Relaxed crystal structures

Ba4Sn3O10 (Cmce), relaxed in r2SCANh:
{"group": "Cmce", "cell": {"a": 5.968, "b": 13.395, "c": 13.804}, "sites": [["Ba", "8f", 0, 0.0322, 0.3575], ["Ba", "8f", 0, 0.2357, 0.1139], ["Sn", "4a", 0, 0, 0], ["Sn", "8f", 0, 0.135, 0.8451], ["O", "8e", 0.25, 0.3858, 0.25], ["O", "8f", 0, 0.0315, 0.1454], ["O", "8f", 0, 0.2186, 0.3365], ["O", "16g", 0.2265, 0.1113, 0.962]]}

Ca4Ge3O10 (Cmce), relaxed in r2SCANh:
{"group": "Cmce", "cell": {"a": 5.297, "b": 11.868, "c": 12.606}, "sites": [["Ca", "8f", 0, 0.0276, 0.3539], ["Ca", "8f", 0, 0.2331, 0.1131], ["Ge", "4a", 0, 0, 0], ["Ge", "8f", 0, 0.1392, 0.8454], ["O", "8e", 0.25, 0.3917, 0.25], ["O", "8f", 0, 0.0425, 0.141], ["O", "8f", 0, 0.2134, 0.3339], ["O", "16g", 0.2342, 0.1139, 0.9587]]}

Ca4Hf3O10 (Cmce), relaxed in r2SCANh:
{"group": "Cmce", "cell": {"a": 5.625, "b": 12.093, "c": 14.791}, "sites": [["Ca", "8f", 0, 0.022, 0.3496], ["Ca", "8f", 0, 0.2362, 0.0667], ["Hf", "4a", 0, 0, 0], ["Hf", "8f", 0, 0.1415, 0.8402], ["O", "8e", 0.25, 0.4049, 0.25], ["O", "8f", 0, 0.0576, 0.1282], ["O", "8f", 0, 0.2025, 0.3567], ["O", "16g", 0.2399, 0.118, 0.9499]]}

Sr4Hf3O10 (Cmce), relaxed in r2SCANh:
{"group": "Cmce", "cell": {"a": 5.773, "b": 12.864, "c": 14.314}, "sites": [["Sr", "8f", 0, 0.0259, 0.3519], ["Sr", "8f", 0, 0.2353, 0.078], ["Hf", "4a", 0, 0, 0], ["Hf", "8f", 0, 0.142, 0.8431], ["O", "8e", 0.25, 0.3881, 0.25], ["O", "8f", 0, 0.0458, 0.1378], ["O", "8f", 0, 0.2109, 0.3638], ["O", "16g", 0.2351, 0.1127, 0.9554]]}

Ba4Si3O10 (Cmce), relaxed in r2SCANh:
{"group": "Cmce", "cell": {"a": 5.534, "b": 12.977, "c": 12.335}, "sites": [["Ba", "8f", 0, 0.0482, 0.361], ["Ba", "8f", 0, 0.249, 0.1086], ["Si", "4a", 0, 0, 0], ["Si", "8f", 0, 0.117, 0.8436], ["O", "8e", 0.25, 0.3927, 0.25], ["O", "8f", 0, 0.029, 0.1419], ["O", "8f", 0, 0.2532, 0.3496], ["O", "16g", 0.2121, 0.0963, 0.9614]]}

Sr4Sn3O10 (Cmce), relaxed in r2SCANh:
{"group": "Cmce", "cell": {"a": 5.769, "b": 12.792, "c": 13.63}, "sites": [["Sr", "8f", 0, 0.0231, 0.3522], ["Sr", "8f", 0, 0.2284, 0.1191], ["Sn", "4a", 0, 0, 0], ["Sn", "8f", 0, 0.1435, 0.8466], ["O", "8e", 0.25, 0.3877, 0.25], ["O", "8f", 0, 0.0357, 0.1448], ["O", "8f", 0, 0.2055, 0.3256], ["O", "16g", 0.2345, 0.1174, 0.9611]]}

Ca4Sn3O10 (Cmce), relaxed in r2SCANh:
{"group": "Cmce", "cell": {"a": 5.552, "b": 12.049, "c": 14.655}, "sites": [["Ca", "8f", 0, 0.0252, 0.3521], ["Ca", "8f", 0, 0.2344, 0.0692], ["Sn", "4a", 0, 0, 0], ["Sn", "8f", 0, 0.1362, 0.8407], ["O", "8e", 0.25, 0.4099, 0.25], ["O", "8f", 0, 0.0519, 0.1296], ["O", "8f", 0, 0.2043, 0.3567], ["O", "16g", 0.2421, 0.1179, 0.9514]]}

Ca4Sn3O10 (Cmce), relaxed in r2SCANh:
{"group": "Cmce", "cell": {"a": 5.627, "b": 12.376, "c": 13.207}, "sites": [["Ca", "8f", 0, 0.0024, 0.3443], ["Ca", "8f", 0, 0.2093, 0.1404], ["Sn", "4a", 0, 0, 0], ["Sn", "8f", 0, 0.1628, 0.8547], ["O", "8e", 0.25, 0.3663, 0.25], ["O", "8f", 0, 0.029, 0.1517], ["O", "8f", 0, 0.1827, 0.3225], ["O", "16g", 0.241, 0.1217, 0.9638]]}

Sr4Ge3O10 (Cmce), relaxed in r2SCANh:
{"group": "Cmce", "cell": {"a": 5.473, "b": 12.486, "c": 12.623}, "sites": [["Sr", "8f", 0, 0.0338, 0.358], ["Sr", "8f", 0, 0.238, 0.1121], ["Ge", "4a", 0, 0, 0], ["Ge", "8f", 0, 0.1328, 0.8454], ["O", "8e", 0.25, 0.3868, 0.25], ["O", "8f", 0, 0.0358, 0.1446], ["O", "8f", 0, 0.2253, 0.3429], ["O", "16g", 0.2272, 0.1077, 0.9617]]}

Ba4Ge3O10 (Cmce), relaxed in r2SCANh:
{"group": "Cmce", "cell": {"a": 5.695, "b": 13.155, "c": 12.834}, "sites": [["Ba", "8f", 0, 0.0408, 0.36], ["Ba", "8f", 0, 0.2443, 0.1082], ["Ge", "4a", 0, 0, 0], ["Ge", "8f", 0, 0.1253, 0.8446], ["O", "8e", 0.25, 0.3864, 0.25], ["O", "8f", 0, 0.0293, 0.1447], ["O", "8f", 0, 0.2389, 0.3506], ["O", "16g", 0.219, 0.1018, 0.9627]]}

Sr4Sn3O10 (Cmce), relaxed in r2SCANh:
{"group": "Cmce", "cell": {"a": 5.712, "b": 12.769, "c": 14.117}, "sites": [["Sr", "8f", 0, 0.0273, 0.3533], ["Sr", "8f", 0, 0.2337, 0.0896], ["Sn", "4a", 0, 0, 0], ["Sn", "8f", 0, 0.1376, 0.844], ["O", "8e", 0.25, 0.3928, 0.25], ["O", "8f", 0, 0.0398, 0.1397], ["O", "8f", 0, 0.2106, 0.3528], ["O", "16g", 0.2362, 0.1143, 0.9581]]}
